Relaxed surfaces of Zr4CN3 (R-3m)

Miller indices refer to the conventional cell with roughly a = 3.3 Å, c = 32.0 Å. A slab's termination, or an adsorbate's site, needn't be the most stable one. Unless it was free, the lattice is the bulk crystal's, which may come from another functional.

A (01-18) slab (4 C, 12 N and 16 Zr atoms), relaxed in RPBE:
32
Lattice="3.2882 0 0 0 13.1542 0 0 0 22.0309" pbc="T T F"
N 0 0.073 7.54
N 0 3.288 7.529
N 0 6.5 7.501
C 0 9.891 7.489
Zr 1.644 8.233 7.608
Zr 1.644 11.504 7.641
Zr 1.644 1.661 7.689
Zr 1.644 4.927 7.675
N 1.644 1.646 9.797
N 1.644 4.92 9.786
C 1.644 8.222 9.792
N 1.644 11.535 9.767
Zr 0 0.016 9.922
Zr 0 3.275 9.923
Zr 0 6.6 9.899
Zr 0 9.85 9.891
Zr 1.644 1.631 12.109
Zr 1.644 4.951 12.14
Zr 1.644 8.201 12.132
Zr 1.644 11.526 12.108
N 0 0.001 12.233
C 0 6.579 12.238
N 0 9.881 12.245
N 0 3.266 12.264
Zr 0 13.14 14.342
Zr 0 3.297 14.389
Zr 0 6.568 14.423
Zr 0 9.874 14.356
N 1.644 1.574 14.49
C 1.644 4.91 14.542
N 1.644 8.301 14.53
N 1.644 11.513 14.502

A (01-18) slab with H added as an adsorbate (8 C, 1 H, 24 N and 32 Zr atoms), relaxed in RPBE with the first 32 atoms held:
65
Lattice="6.5763 0 0 0 13.1542 0 0 0 22.0309" pbc="T T F"
C 0 9.891 6.239
C 3.288 9.891 6.239
N 0 0.073 6.29
N 3.288 0.073 6.29
N 0 3.288 6.279
N 3.288 3.288 6.279
N 0 6.5 6.251
N 3.288 6.5 6.251
Zr 1.644 1.661 6.439
Zr 4.932 1.661 6.439
Zr 1.644 4.927 6.425
Zr 4.932 4.927 6.425
Zr 1.644 8.233 6.358
Zr 4.932 8.233 6.358
Zr 1.644 11.504 6.391
Zr 4.932 11.504 6.391
N 1.644 1.646 8.547
N 4.932 1.646 8.547
N 1.644 4.92 8.536
N 4.932 4.92 8.536
C 1.644 8.222 8.542
C 4.932 8.222 8.542
N 1.644 11.535 8.517
N 4.932 11.535 8.517
Zr 0 6.6 8.649
Zr 3.288 6.6 8.649
Zr 0 9.85 8.641
Zr 3.288 9.85 8.641
Zr 0 0.016 8.672
Zr 3.288 0.016 8.672
Zr 0 3.275 8.673
Zr 3.288 3.275 8.673
Zr 1.621 1.613 10.878
Zr 4.956 1.613 10.878
Zr 1.644 4.942 10.892
Zr 4.933 4.942 10.892
Zr 1.643 8.204 10.883
Zr 4.933 8.204 10.883
Zr 1.622 11.55 10.869
Zr 4.954 11.55 10.869
N 3.288 0.002 10.999
N 0 3.262 11.022
N 3.288 3.253 11.022
C 0 6.58 10.989
C 3.288 6.58 10.986
N 0 9.885 11.005
N 3.288 9.893 11.004
N 0 13.152 10.996
Zr 3.288 3.297 13.143
Zr 0 9.877 13.119
Zr 3.288 9.869 13.104
Zr 3.288 13.143 13.117
N 1.653 1.582 13.209
N 4.923 1.582 13.209
Zr 0 3.299 13.156
Zr 0 6.57 13.172
Zr 3.288 6.568 13.17
N 1.655 11.509 13.207
N 4.922 11.509 13.207
C 1.644 4.91 13.288
C 4.933 4.91 13.288
N 1.643 8.304 13.273
N 4.933 8.304 13.273
Zr 0 13.15 13.347
H 0 13.085 15.296
